Relaxed surfaces of LaRhAsO (P4/nmm)

Miller indices refer to the conventional cell with roughly a = 4.2 Å, c = 8.3 Å. A slab's termination, or an adsorbate's site, needn't be the most stable one. Unless it was free, the lattice is the bulk crystal's, which may come from another functional.

A (001) slab (2 As, 2 La, 2 O and 2 Rh atoms), relaxed in RPBE with the first 2 atoms held:
8
Lattice="4.1762 0 0 0 4.1762 0 0 0 22.5242" pbc="T T F"
La 1.044 1.044 10.227
As 3.132 3.132 12.045
La 3.132 3.132 7.838
O 3.132 1.044 8.881
O 1.044 3.132 8.881
Rh 3.132 1.044 13.357
Rh 1.044 3.132 13.357
As 1.044 1.044 14.675

A (001) slab (2 As, 2 La, 2 O and 2 Rh atoms), relaxed in RPBE with the first 4 atoms held:
8
Lattice="4.1762 0 0 0 4.1762 0 0 0 22.5242" pbc="T T F"
La 3.132 3.132 6.588
O 3.132 1.044 7.631
O 1.044 3.132 7.631
La 1.044 1.044 8.977
As 3.132 3.132 10.574
Rh 3.132 1.044 11.919
Rh 1.044 3.132 11.919
As 1.044 1.044 13.232

A (001) slab (2 As, 2 La, 2 O and 2 Rh atoms), relaxed in RPBE with the first 4 atoms held:
8
Lattice="4.1762 0 0 0 4.1762 0 0 0 22.5242" pbc="T T F"
As 1.044 1.044 6.599
Rh 3.132 1.044 7.917
Rh 1.044 3.132 7.917
As 3.132 3.132 9.229
La 1.044 1.044 10.804
O 3.132 1.044 12.206
O 1.044 3.132 12.206
La 3.132 3.132 13.2

A (001) slab with H added as an adsorbate (4 As, 1 H, 4 La, 4 O and 4 Rh atoms), relaxed in RPBE with the first 8 atoms held:
17
Lattice="4.1762 4.1762 0 -4.1762 4.1762 0 0 0 22.5242" pbc="T T F"
As 1.044 1.044 6.599
As 1.044 5.22 6.599
Rh -1.044 1.044 7.917
Rh -3.132 3.132 7.917
Rh 1.044 3.132 7.917
Rh -1.044 5.22 7.917
As -1.044 3.132 9.229
As 3.132 3.132 9.229
La -3.067 5.22 10.802
La 0.981 5.219 10.802
O -1.043 1.043 12.017
O -3.131 3.131 12.23
O 1.045 3.131 12.23
O -1.043 5.219 12.305
La -1.043 3.021 13.192
La 3.134 3.241 13.191
H -1.036 1.043 14.803

A (001) slab with H added as an adsorbate (4 As, 1 H, 4 La, 4 O and 4 Rh atoms), relaxed in RPBE with the first 8 atoms held:
17
Lattice="4.1762 4.1762 0 -4.1762 4.1762 0 0 0 22.5242" pbc="T T F"
As 1.044 1.044 6.599
As 1.044 5.22 6.599
Rh -1.044 1.044 7.917
Rh -3.132 3.132 7.917
Rh 1.044 3.132 7.917
Rh -1.044 5.22 7.917
As -1.044 3.132 9.229
As 3.132 3.132 9.229
La 1.067 5.243 10.821
La 1.016 1.016 10.857
O 1.033 3.155 12.137
O -1.021 5.21 12.137
O 3.114 5.232 12.262
O 1.056 7.291 12.262
La 3.066 3.066 13.226
La -1.021 3.156 13.228
H 1.6 1.6 14.665
